Relaxed structures from a DFT study of Si on Al's site at the antiphase boundary on (111) in Al3Sc (Pm-3m); with a shift of 1/2[1-10]

They can include metastable forms, forms that only their symmetry keeps from distorting, and reference structures, such as a clean host or a free molecule. Many lattices were held, and may come from another functional. Learned potentials proposed many of the starting structures, and made any amorphous part.

A periodic cell with the fault and a point defect at one site (89 Al, 30 Sc and 1 Si atoms), relaxed in r2SCAN:
120
Lattice="8.668 -5.0045 0 0 10.0089 0 -1.3233 -0.764 23.8089" pbc="T T T"
Sc 5.716 -3.371 1.202
Al 1.382 -0.869 1.204
Al 4.271 -0.87 1.204
Al 7.162 -0.87 1.204
Al -0.063 1.634 1.205
Sc 2.826 1.633 1.203
Al 5.716 1.634 1.204
Al 1.382 4.135 1.205
Al 4.271 4.135 1.205
Al 7.161 4.136 1.205
Sc -0.062 6.638 1.201
Al 2.827 6.638 1.204
Al 7.155 -4.205 3.574
Sc 2.822 -1.705 3.556
Al 5.712 -1.709 3.573
Al 1.382 0.8 3.572
Al 4.264 0.8 3.573
Al 7.162 0.8 3.569
Sc -0.066 3.299 3.559
Al 2.824 3.295 3.576
Sc 5.712 3.3 3.557
Al 1.376 5.803 3.574
Al 4.27 5.802 3.569
Al -0.066 8.301 3.573
Al 4.267 -2.539 5.931
Al 7.17 -2.533 5.936
Sc -0.067 -0.035 5.947
Al 2.823 -0.033 5.93
Sc 5.714 -0.035 5.939
Al 1.382 2.465 5.941
Al 4.276 2.471 5.938
Al 7.158 2.47 5.931
Al -0.063 4.966 5.931
Sc 2.823 4.967 5.947
Al 5.713 4.967 5.933
Al 1.39 7.477 5.936
Sc 5.714 -3.368 8.314
Al 1.373 -0.863 8.304
Al 4.285 -0.876 8.26
Al 7.156 -0.867 8.301
Al -0.064 1.625 8.306
Al 5.724 1.624 8.285
Al 1.397 4.144 8.303
Al 4.264 4.135 8.307
Al 7.171 4.145 8.311
Sc -0.065 6.64 8.311
Al 2.822 6.629 8.311
Sc 2.848 1.62 8.351
Sc 2.877 -1.634 10.565
Sc -0.046 3.317 10.574
Sc 5.706 3.264 10.577
Al 1.372 0.819 10.737
Al 7.168 0.795 10.724
Al 4.283 5.818 10.733
Al 7.177 -4.203 10.775
Al 5.746 -1.676 10.772
Si 4.299 0.809 10.809
Al 2.824 3.335 10.771
Al 1.411 5.836 10.775
Al -0.039 8.32 10.774
Al 4.377 -2.486 13.077
Al 0.049 0.028 13.129
Al 2.936 0.026 13.071
Al 5.854 0.026 13.149
Al 1.482 2.52 13.081
Al 7.269 2.518 13.077
Al 0.054 5.025 13.076
Al 2.946 5.024 13.132
Al 5.817 5.011 13.071
Sc 7.266 -2.483 13.269
Sc 4.378 2.502 13.261
Sc 1.497 7.536 13.265
Al 1.507 -0.793 15.547
Sc 4.394 -0.797 15.536
Al 7.289 -0.792 15.545
Al 0.066 1.703 15.549
Al 2.936 1.695 15.549
Sc 1.509 4.203 15.546
Al 4.398 4.208 15.542
Sc 7.283 4.204 15.541
Al 0.052 6.699 15.547
Al 2.96 6.705 15.546
Al 5.827 -3.31 15.55
Al 5.847 1.703 15.551
Al 7.286 -4.133 17.92
Al 2.944 -1.637 17.915
Al 5.844 -1.633 17.917
Sc 1.509 0.872 17.906
Al 4.398 0.871 17.919
Sc 7.29 0.872 17.906
Al 0.055 3.367 17.918
Al 2.956 3.371 17.92
Al 5.834 3.367 17.917
Al 1.509 5.876 17.921
Sc 4.399 5.874 17.905
Al 0.066 8.376 17.919
Al 4.399 -2.462 20.277
Sc 7.288 -2.464 20.293
Al 0.061 0.035 20.281
Al 2.956 0.036 20.278
Al 5.84 0.036 20.281
Al 1.509 2.543 20.278
Sc 4.399 2.54 20.294
Al 7.288 2.543 20.278
Al 0.068 5.04 20.279
Al 2.951 5.04 20.282
Al 5.846 5.04 20.278
Sc 1.51 7.544 20.294
Al 5.839 -3.3 22.647
Al 1.506 -0.799 22.647
Sc 4.395 -0.799 22.649
Al 7.284 -0.799 22.647
Al 0.061 1.704 22.647
Al 2.95 1.704 22.647
Al 5.84 1.704 22.646
Sc 1.506 4.206 22.65
Al 4.395 4.206 22.647
Sc 7.284 4.206 22.65
Al 0.061 6.708 22.647
Al 2.951 6.709 22.646

A periodic cell with the fault and a point defect at one site (89 Al, 30 Sc and 1 Si atoms), relaxed in r2SCAN:
120
Lattice="8.668 -5.0045 0 0 10.0089 0 -1.3233 -0.764 23.8089" pbc="T T T"
Sc 5.718 -3.37 1.201
Al 1.385 -0.869 1.204
Al 4.274 -0.868 1.205
Al 7.163 -0.869 1.206
Al -0.06 1.634 1.204
Sc 2.831 1.635 1.202
Al 5.719 1.634 1.206
Al 1.385 4.136 1.205
Al 4.274 4.136 1.206
Al 7.162 4.135 1.204
Sc -0.06 6.637 1.201
Al 2.829 6.638 1.206
Al 7.156 -4.204 3.566
Sc 2.827 -1.703 3.557
Al 5.716 -1.706 3.571
Al 1.387 0.801 3.564
Al 4.272 0.799 3.571
Al 7.166 0.8 3.57
Sc -0.061 3.3 3.557
Al 2.828 3.3 3.571
Sc 5.717 3.3 3.56
Al 1.381 5.803 3.571
Al 4.276 5.806 3.57
Al -0.063 8.3 3.566
Al 4.271 -2.532 5.933
Al 7.167 -2.533 5.924
Sc -0.066 -0.038 5.921
Al 2.831 -0.036 5.927
Sc 5.723 -0.037 5.945
Al 1.385 2.469 5.927
Al 4.281 2.471 5.936
Al 7.162 2.466 5.931
Al -0.057 4.965 5.933
Sc 2.83 4.975 5.945
Al 5.717 4.97 5.931
Al 1.39 7.474 5.924
Sc 5.724 -3.369 8.307
Al 1.377 -0.862 8.261
Al 4.301 -0.856 8.304
Al 7.17 -0.872 8.314
Al -0.058 1.623 8.261
Sc 2.836 1.637 8.307
Al 5.728 1.622 8.307
Al 4.269 4.15 8.307
Al 7.18 4.146 8.296
Al 1.409 4.152 8.304
Sc -0.056 6.642 8.307
Al 2.83 6.645 8.314
Si 1.337 0.772 10.483
Sc 2.801 -1.612 10.576
Sc 0.005 3.232 10.576
Sc 5.742 3.315 10.575
Al 7.186 0.784 10.737
Al 4.272 5.831 10.737
Al 7.193 -4.203 10.777
Al 5.746 -1.689 10.775
Al 4.303 0.824 10.787
Al 2.865 3.315 10.787
Al 1.41 5.821 10.775
Al -0.044 8.331 10.777
Al 4.363 -2.467 13.08
Al 0.07 0.04 13.097
Al 2.908 0.032 13.077
Al 5.823 0.033 13.148
Al 1.482 2.502 13.077
Al 7.262 2.524 13.086
Al 0.045 5.012 13.08
Al 2.94 5.027 13.148
Al 5.817 5.027 13.086
Sc 7.254 -2.472 13.284
Sc 4.372 2.524 13.281
Sc 1.486 7.519 13.284
Sc 7.277 4.202 15.549
Al 5.824 -3.314 15.561
Al 1.502 -0.796 15.556
Sc 4.392 -0.806 15.555
Al 7.282 -0.793 15.558
Al 0.062 1.699 15.556
Al 2.933 1.694 15.558
Al 5.842 1.698 15.556
Sc 1.498 4.207 15.555
Al 4.392 4.21 15.556
Al 0.042 6.701 15.561
Al 2.954 6.703 15.558
Al 7.284 -4.135 17.925
Al 2.938 -1.639 17.924
Al 5.839 -1.635 17.929
Sc 1.505 0.869 17.915
Al 4.394 0.87 17.927
Sc 7.283 0.868 17.914
Al 0.05 3.364 17.924
Al 2.951 3.37 17.927
Al 5.83 3.366 17.922
Al 1.503 5.874 17.929
Sc 4.394 5.873 17.914
Al 0.061 8.375 17.925
Al 4.396 -2.462 20.283
Sc 7.286 -2.466 20.3
Al 0.059 0.034 20.286
Al 2.954 0.035 20.283
Al 5.838 0.034 20.287
Al 1.507 2.541 20.283
Sc 4.397 2.539 20.298
Al 7.286 2.542 20.283
Al 0.066 5.038 20.283
Al 2.948 5.039 20.287
Al 5.844 5.039 20.283
Sc 1.507 7.543 20.3
Al 1.506 -0.798 22.65
Al 0.062 1.703 22.65
Al 2.951 1.704 22.65
Al 5.84 1.704 22.65
Al 4.396 4.206 22.65
Al 5.84 -3.3 22.65
Sc 4.396 -0.798 22.653
Al 7.285 -0.8 22.651
Sc 1.506 4.206 22.653
Sc 7.285 4.206 22.652
Al 0.062 6.708 22.65
Al 2.95 6.709 22.651

A periodic cell with the fault and a point defect at one site (89 Al, 30 Sc and 1 Si atoms), relaxed in r2SCAN:
120
Lattice="8.668 -5.0045 0 0 10.0089 0 -1.3233 -0.764 23.8089" pbc="T T T"
Sc 5.721 -3.373 1.204
Al 1.389 -0.872 1.207
Al 4.277 -0.872 1.206
Al 7.167 -0.871 1.207
Al -0.057 1.632 1.206
Sc 2.832 1.632 1.204
Al 5.722 1.631 1.205
Al 1.388 4.133 1.209
Al 4.277 4.133 1.207
Al 7.167 4.133 1.205
Sc -0.056 6.635 1.204
Al 2.832 6.635 1.209
Al 7.164 -4.207 3.573
Sc 2.832 -1.708 3.561
Al 5.72 -1.713 3.576
Al 1.393 0.8 3.572
Al 4.274 0.795 3.573
Al 7.173 0.796 3.571
Sc -0.057 3.298 3.561
Al 2.832 3.298 3.58
Sc 5.722 3.297 3.558
Al 1.39 5.798 3.585
Al 4.277 5.799 3.577
Al -0.054 8.296 3.574
Al 4.276 -2.541 5.935
Al 7.176 -2.537 5.941
Sc -0.053 -0.037 5.942
Al 2.836 -0.039 5.936
Sc 5.722 -0.039 5.943
Al 1.389 2.468 5.933
Al 4.3 2.462 5.921
Al 7.173 2.464 5.927
Al -0.051 4.962 5.934
Al 5.737 4.958 5.921
Al 1.405 7.473 5.936
Sc 2.86 4.951 5.995
Sc 5.693 -3.427 8.308
Al 1.394 -0.852 8.299
Al 4.293 -0.862 8.302
Al 7.155 -0.882 8.3
Al -0.057 1.628 8.302
Al 5.742 1.611 8.285
Sc 2.868 1.688 8.304
Si 4.28 4.129 8.279
Al 7.211 4.137 8.283
Al 1.394 4.151 8.316
Sc -0.052 6.638 8.305
Al 2.821 6.641 8.315
Sc 5.705 3.34 10.504
Sc 2.846 -1.687 10.575
Sc -0.046 3.317 10.575
Al 1.395 0.812 10.711
Al 7.167 0.819 10.723
Al 7.182 -4.191 10.769
Al 5.74 -1.682 10.765
Al 4.295 0.817 10.768
Al 2.83 3.323 10.794
Al 1.402 5.821 10.776
Al 4.274 5.825 10.759
Al -0.046 8.33 10.766
Al 4.363 -2.475 13.076
Al 0.043 0.032 13.123
Al 2.918 0.028 13.072
Al 5.821 0.033 13.129
Al 1.469 2.523 13.08
Al 7.247 2.535 13.059
Al 0.024 5.029 13.076
Al 2.925 5.036 13.144
Al 5.812 5.022 13.072
Sc 7.251 -2.479 13.273
Sc 4.367 2.533 13.265
Sc 1.476 7.533 13.273
Al 1.498 -0.792 15.549
Sc 4.384 -0.802 15.541
Al 7.274 -0.792 15.55
Al 0.057 1.701 15.55
Al 2.928 1.697 15.548
Al 5.836 1.701 15.544
Sc 1.491 4.206 15.547
Al 4.386 4.21 15.548
Sc 7.274 4.204 15.539
Al 5.817 -3.312 15.553
Al 0.037 6.701 15.552
Al 2.946 6.704 15.55
Al 7.28 -4.133 17.921
Al 2.937 -1.637 17.918
Al 5.836 -1.633 17.922
Sc 1.503 0.871 17.908
Al 4.391 0.872 17.92
Sc 7.28 0.871 17.908
Al 0.046 3.367 17.919
Al 2.947 3.371 17.922
Al 5.826 3.366 17.917
Al 1.501 5.877 17.921
Sc 4.391 5.874 17.909
Al 0.058 8.376 17.921
Al 4.396 -2.462 20.28
Sc 7.286 -2.466 20.296
Al 0.058 0.034 20.283
Al 2.955 0.034 20.279
Al 5.837 0.035 20.283
Al 1.507 2.542 20.281
Sc 4.397 2.539 20.296
Al 7.285 2.542 20.279
Al 0.065 5.04 20.281
Al 2.948 5.039 20.284
Al 5.844 5.039 20.279
Sc 1.507 7.544 20.296
Al 5.841 -3.302 22.648
Al 1.508 -0.801 22.648
Al 7.286 -0.8 22.649
Al 0.062 1.703 22.649
Al 2.952 1.702 22.649
Al 5.841 1.703 22.649
Al 4.397 4.205 22.649
Al 0.063 6.707 22.649
Al 2.951 6.707 22.649
Sc 4.396 -0.8 22.652
Sc 1.507 4.205 22.655
Sc 7.286 4.205 22.652

A periodic cell with the fault and a point defect at one site (89 Al, 30 Sc and 1 Si atoms), relaxed in r2SCAN:
120
Lattice="8.668 -5.0045 0 0 10.0089 0 -1.3233 -0.764 23.8089" pbc="T T T"
Al 1.391 -0.856 1.205
Al 4.273 -0.869 1.205
Al 7.154 -0.882 1.204
Al -0.061 1.633 1.205
Al 5.732 1.619 1.192
Sc 2.858 1.685 1.201
Al 1.365 4.14 1.217
Si 4.274 4.134 1.204
Al 7.182 4.13 1.193
Sc -0.06 6.637 1.201
Sc 5.688 6.586 1.201
Al 2.815 6.651 1.216
Sc 5.685 3.317 3.502
Al 7.154 -4.206 3.567
Sc 2.823 -1.702 3.554
Al 5.712 -1.708 3.563
Al 1.382 0.801 3.559
Al 4.267 0.802 3.567
Al 7.156 0.803 3.563
Sc -0.067 3.299 3.554
Al 2.81 3.302 3.583
Al 1.373 5.806 3.57
Al 4.26 5.814 3.579
Al -0.07 8.305 3.567
Al 4.269 -2.534 5.928
Al 7.166 -2.534 5.929
Sc -0.065 -0.036 5.937
Al 2.827 -0.032 5.925
Sc 5.714 -0.034 5.937
Al 1.378 2.469 5.928
Al 4.283 2.476 5.925
Al 7.151 2.474 5.915
Al -0.067 4.97 5.926
Sc 2.822 4.971 5.939
Al 5.715 4.964 5.921
Al 1.387 7.479 5.93
Sc 5.719 -3.369 8.304
Al 1.375 -0.865 8.299
Al 4.289 -0.857 8.297
Al 7.155 -0.864 8.299
Al -0.064 1.627 8.301
Sc 2.829 1.636 8.305
Al 5.715 1.629 8.296
Al 1.397 4.145 8.298
Al 4.266 4.139 8.298
Al 7.175 4.146 8.293
Sc -0.061 6.64 8.303
Al 2.827 6.633 8.3
Sc 2.849 -1.69 10.573
Sc -0.041 3.314 10.573
Sc 5.739 3.314 10.572
Al 1.396 0.808 10.726
Al 7.174 0.807 10.723
Al 4.284 5.812 10.724
Al 7.185 -4.19 10.773
Al 5.74 -1.689 10.773
Al 4.296 0.814 10.772
Al 2.852 3.316 10.773
Al 1.406 5.819 10.773
Al -0.038 8.319 10.773
Al 4.37 -2.481 13.077
Al 0.048 0.027 13.127
Al 2.926 0.02 13.077
Al 5.827 0.028 13.127
Al 1.48 2.524 13.078
Al 7.259 2.524 13.077
Al 0.037 5.025 13.079
Al 2.937 5.032 13.128
Al 5.815 5.024 13.077
Sc 7.262 -2.48 13.276
Sc 4.373 2.524 13.277
Sc 1.484 7.53 13.277
Sc 4.393 -0.801 15.545
Sc 1.503 4.204 15.549
Sc 7.282 4.203 15.545
Al 5.824 -3.311 15.553
Al 1.506 -0.794 15.551
Al 7.285 -0.793 15.551
Al 0.067 1.7 15.551
Al 2.935 1.693 15.554
Al 5.846 1.7 15.552
Al 4.396 4.211 15.551
Al 0.045 6.698 15.555
Al 2.956 6.704 15.552
Al 7.287 -4.134 17.924
Al 2.943 -1.64 17.92
Al 5.844 -1.635 17.925
Sc 1.509 0.87 17.913
Al 4.398 0.87 17.924
Sc 7.289 0.869 17.914
Al 0.055 3.366 17.924
Al 2.954 3.37 17.927
Al 5.834 3.366 17.92
Al 1.508 5.873 17.928
Sc 4.398 5.874 17.912
Al 0.065 8.373 17.925
Al 4.399 -2.466 20.285
Sc 7.29 -2.466 20.302
Al 0.065 0.036 20.288
Al 2.959 0.032 20.282
Al 5.845 0.032 20.287
Al 1.511 2.546 20.288
Sc 4.403 2.537 20.299
Al 7.293 2.54 20.283
Al 0.076 5.034 20.294
Al 2.949 5.036 20.292
Al 5.849 5.039 20.282
Sc 1.511 7.542 20.302
Al 2.965 1.694 22.637
Al 5.845 1.701 22.649
Al 4.411 4.198 22.637
Al 5.842 -3.303 22.656
Al 1.51 -0.799 22.657
Sc 4.397 -0.801 22.653
Al 7.291 -0.803 22.652
Al 0.064 1.705 22.653
Sc 1.536 4.188 22.705
Sc 7.288 4.206 22.653
Al 0.069 6.704 22.652
Al 2.952 6.705 22.653

A periodic cell with the fault and a point defect at one site (89 Al, 30 Sc and 1 Si atoms), relaxed in r2SCAN:
120
Lattice="8.668 -5.0045 0 0 10.0089 0 -1.3233 -0.764 23.8089" pbc="T T T"
Al 1.402 -0.864 1.216
Al 4.281 -0.882 1.205
Al 7.162 -0.87 1.205
Al -0.047 1.647 1.216
Sc 2.828 1.633 1.201
Al 5.703 1.619 1.193
Sc 8.577 1.684 1.201
Al 1.376 4.149 1.205
Al 4.254 4.13 1.193
Si 7.162 4.135 1.205
Al 2.828 6.638 1.205
Sc 5.747 6.586 1.201
Sc 5.744 3.316 3.502
Al 7.17 -4.195 3.582
Sc 2.829 -1.705 3.554
Al 5.719 -1.708 3.563
Al 1.389 0.802 3.567
Al 4.274 0.803 3.568
Al 7.164 0.802 3.563
Sc -0.062 3.302 3.554
Al 2.832 3.3 3.568
Al 1.38 5.807 3.563
Al 4.277 5.803 3.563
Al -0.047 8.307 3.582
Al 4.276 -2.538 5.925
Al 7.174 -2.529 5.932
Sc -0.058 -0.033 5.939
Al 2.834 -0.034 5.926
Sc 5.718 -0.034 5.937
Al 1.388 2.471 5.926
Al 4.292 2.478 5.919
Al 7.16 2.472 5.921
Al -0.06 4.973 5.925
Sc 2.83 4.969 5.937
Al 5.721 4.964 5.921
Al 1.397 7.478 5.932
Sc 5.724 -3.368 8.304
Al 1.382 -0.865 8.3
Al 4.293 -0.857 8.296
Al 7.159 -0.863 8.3
Al -0.058 1.629 8.3
Sc 2.835 1.637 8.303
Al 5.721 1.63 8.296
Al 1.404 4.147 8.296
Al 4.273 4.14 8.296
Al 7.181 4.146 8.295
Sc -0.055 6.641 8.304
Al 2.832 6.631 8.3
Sc 2.852 -1.69 10.573
Sc -0.038 3.315 10.573
Sc 5.741 3.315 10.572
Al 1.399 0.808 10.724
Al 7.177 0.807 10.722
Al 4.288 5.811 10.722
Al 7.188 -4.19 10.774
Al 5.745 -1.689 10.774
Al 4.299 0.815 10.772
Al 2.855 3.316 10.772
Al 1.409 5.82 10.774
Al -0.034 8.32 10.774
Al 4.37 -2.481 13.077
Al 0.048 0.028 13.129
Al 2.926 0.02 13.077
Al 5.826 0.027 13.126
Al 1.48 2.524 13.077
Al 7.259 2.524 13.078
Al 0.036 5.025 13.077
Al 2.936 5.032 13.126
Al 5.815 5.024 13.078
Sc 7.262 -2.48 13.277
Sc 4.372 2.524 13.277
Sc 1.483 7.529 13.277
Sc 4.39 -0.802 15.546
Sc 1.5 4.202 15.546
Sc 7.28 4.203 15.549
Al 5.821 -3.312 15.554
Al 1.503 -0.794 15.552
Al 7.282 -0.794 15.551
Al 0.064 1.699 15.552
Al 2.932 1.693 15.554
Al 5.843 1.699 15.551
Al 4.393 4.21 15.551
Al 0.043 6.697 15.554
Al 2.953 6.704 15.551
Al 7.282 -4.136 17.928
Al 2.938 -1.64 17.922
Al 5.839 -1.636 17.924
Sc 1.504 0.868 17.914
Al 4.392 0.869 17.924
Sc 7.283 0.869 17.912
Al 0.049 3.364 17.922
Al 2.949 3.369 17.924
Al 5.829 3.365 17.923
Al 1.503 5.875 17.924
Sc 4.394 5.873 17.912
Al 0.059 8.374 17.928
Al 4.396 -2.466 20.284
Sc 7.285 -2.467 20.302
Al 0.051 0.029 20.298
Al 2.951 0.032 20.283
Al 5.836 0.032 20.285
Al 1.503 2.54 20.283
Sc 4.394 2.537 20.299
Al 7.284 2.546 20.288
Al 0.062 5.04 20.284
Al 2.946 5.038 20.285
Al 5.846 5.035 20.288
Sc 1.506 7.543 20.302
Al 2.945 1.701 22.649
Al 5.826 1.694 22.637
Al 4.38 4.198 22.637
Al 5.839 -3.304 22.653
Al 1.5 -0.803 22.653
Sc 4.394 -0.801 22.653
Al 7.281 -0.799 22.657
Al 0.054 1.7 22.653
Sc 1.503 4.206 22.653
Sc 7.255 4.189 22.704
Al 0.058 6.709 22.653
Al 2.949 6.705 22.657
